Relaxed crystal structures

Na2HfTe3 (C2/c), relaxed in r2SCAN+rVV10:
{"group": "C2/c", "cell": {"a": 7.429, "b": 12.853, "c": 14.892, "beta": 99.64}, "sites": [["Na", "8f", 0.2332, 0.0787, 0.0005], ["Na", "4d", 0.25, 0.25, 0.5], ["Na", "4e", 0, 0.0854, 0.25], ["Hf", "4e", 0, 0.4171, 0.25], ["Hf", "4e", 0, 0.7474, 0.25], ["Te", "8f", 0.1424, 0.264, 0.1369], ["Te", "8f", 0.1023, 0.5833, 0.1362], ["Te", "8f", 0.1409, 0.9047, 0.1382]]}

Na2HfTe3 (R-3), relaxed in r2SCAN+rVV10:
{"group": "R-3", "cell": {"a": 7.372, "c": 22.357}, "sites": [["Hf", "6c", 0, 0, 0.3336], ["Na", "3a", 0, 0, 0], ["Na", "3b", 0, 0, 0.5], ["Na", "6c", 0, 0, 0.1594], ["Te", "18f", 0.3596, 0.0019, 0.075]]}

Na2HfO3 (R-3), relaxed in r2SCAN+rVV10:
{"group": "R-3", "cell": {"a": 5.5, "c": 16.925}, "sites": [["Hf", "6c", 0, 0, 0.3301], ["Na", "3a", 0, 0, 0], ["Na", "3b", 0, 0, 0.5], ["Na", "6c", 0, 0, 0.1533], ["O", "18f", 0.3713, -0.001, 0.0697]]}
